Relaxed structures from a DFT study of the aqueous cleavage of the Si-O bond of Si(OH)3-OTi(OH)3 (a cluster model of a silicate of Ti) by HF; 3 further explicit waters

They can include metastable forms and fragments. Learned potentials proposed many of the starting structures.

The reactants' complex (1 F, 13 H, 10 O, 1 Si and 1 Ti atoms, singlet), relaxed in B3LYP-D4 in a continuum of water:
26
pbc="F F F"
O -0.77 0.989 1.628
Ti 1.016 0.446 1.482
O 1.019 -1.336 1.499
O 2.038 1.158 2.8
O 1.621 0.977 -0.145
Si 1.738 0.795 -1.767
O 1.877 -0.781 -2.153
O 3.104 1.468 -2.37
O 0.459 1.54 -2.466
F 0.423 -2.441 -0.755
O -1.749 0.99 -0.96
O -1.851 -1.62 -0.698
O -2.424 -1.231 1.791
H -1.003 1.763 2.167
H 0.823 -1.856 0.661
H 2.374 0.669 3.569
H 1.332 -1.44 -1.646
H 3.162 2.434 -2.413
H -0.404 1.425 -1.999
H -2.105 -1.596 0.292
H -1.492 1.14 -0.016
H -2.595 1.448 -1.092
H -0.855 -1.991 -0.752
H -2.054 -1.878 2.411
H -1.829 -0.642 -0.947
H -1.854 -0.429 1.88

The products' complex (1 F, 13 H, 10 O, 1 Si and 1 Ti atoms, singlet), relaxed in B3LYP-D4 in a continuum of water:
26
pbc="F F F"
O 0.726 1.68 -2.022
Ti 1.382 0.059 -1.647
O 0.069 -1.223 -1.932
O 2.824 -0.211 -2.729
O 1.805 -0.08 0.115
Si -1.981 -0.676 1.144
O -2.045 -1.368 -0.317
O -1.594 0.907 1.053
O -1.09 -1.461 2.242
F -3.497 -0.734 1.682
O 1.236 -2.424 1.416
O -1.714 2.41 -1.25
O 0.818 1.672 1.965
H 1.111 -3.136 0.77
H -0.127 -1.567 -2.818
H 3.555 -0.814 -2.516
H -1.259 -1.312 -0.929
H -0.739 1.218 1.451
H -2.396 2.055 -1.84
H 1.528 -1.642 0.887
H 1.036 2.609 1.838
H -0.223 -1.874 1.955
H -1.776 1.867 -0.428
H -0.2 1.982 -1.779
H 1.026 1.481 2.894
H 1.525 0.582 0.797

An intermediate (1 F, 13 H, 10 O, 1 Si and 1 Ti atoms, singlet), relaxed in B3LYP-D4 in a continuum of water:
26
pbc="F F F"
O 0.463 0.683 -2.598
Ti 0.986 -0.8 -1.682
O 1.224 -2.176 -2.874
O 2.578 -0.431 -0.729
O -0.173 -1.154 -0.436
Si -1.354 -1.362 0.841
O -1.663 -2.947 0.396
O -2.269 -0.093 0.204
O -0.145 -1.007 1.984
F -2.488 -1.546 2.127
O 0.813 2.781 0.887
O -1.126 2.093 -0.873
O 1.842 0.528 1.523
H 0.417 3.241 1.644
H 0.971 -3.099 -2.714
H 3.35 -0.048 -1.175
H -1.143 -3.227 -0.371
H -3.068 0.102 0.715
H -1.806 2.735 -1.126
H 0.061 2.592 0.265
H 1.433 1.449 1.301
H -0.454 -1.005 2.902
H -1.607 1.313 -0.484
H -0.131 1.305 -2.107
H 2.238 0.172 0.644
H 1.052 -0.096 1.737

An intermediate (1 F, 13 H, 10 O, 1 Si and 1 Ti atoms, singlet), relaxed in B3LYP-D4 in a continuum of water:
26
pbc="F F F"
O 1.214 1.494 -1.639
Ti 1.549 -0.175 -1.074
O 0.577 -1.366 -1.989
O 3.337 -0.467 -1.068
O 0.795 -0.332 0.682
Si -0.822 -0.896 1.47
O -1.064 -2.022 0.281
O -1.382 0.673 1.226
O 0.1 -1.242 2.818
F -2.269 -1.357 2.249
O 2.312 1.04 2.337
O -1.449 1.736 -1.292
O -1.619 -0.368 -3.059
H 2.374 1.968 2.061
H -0.26 -1.065 -2.472
H 3.77 -1.323 -1.223
H -0.453 -2.014 -0.478
H -2.26 0.819 1.612
H -2.001 2.532 -1.31
H 1.941 1.072 3.233
H -2.402 -0.91 -2.88
H -0.425 -1.551 3.571
H -1.472 1.398 -0.36
H 0.255 1.762 -1.598
H -1.692 0.406 -2.449
H 1.347 0.187 1.35
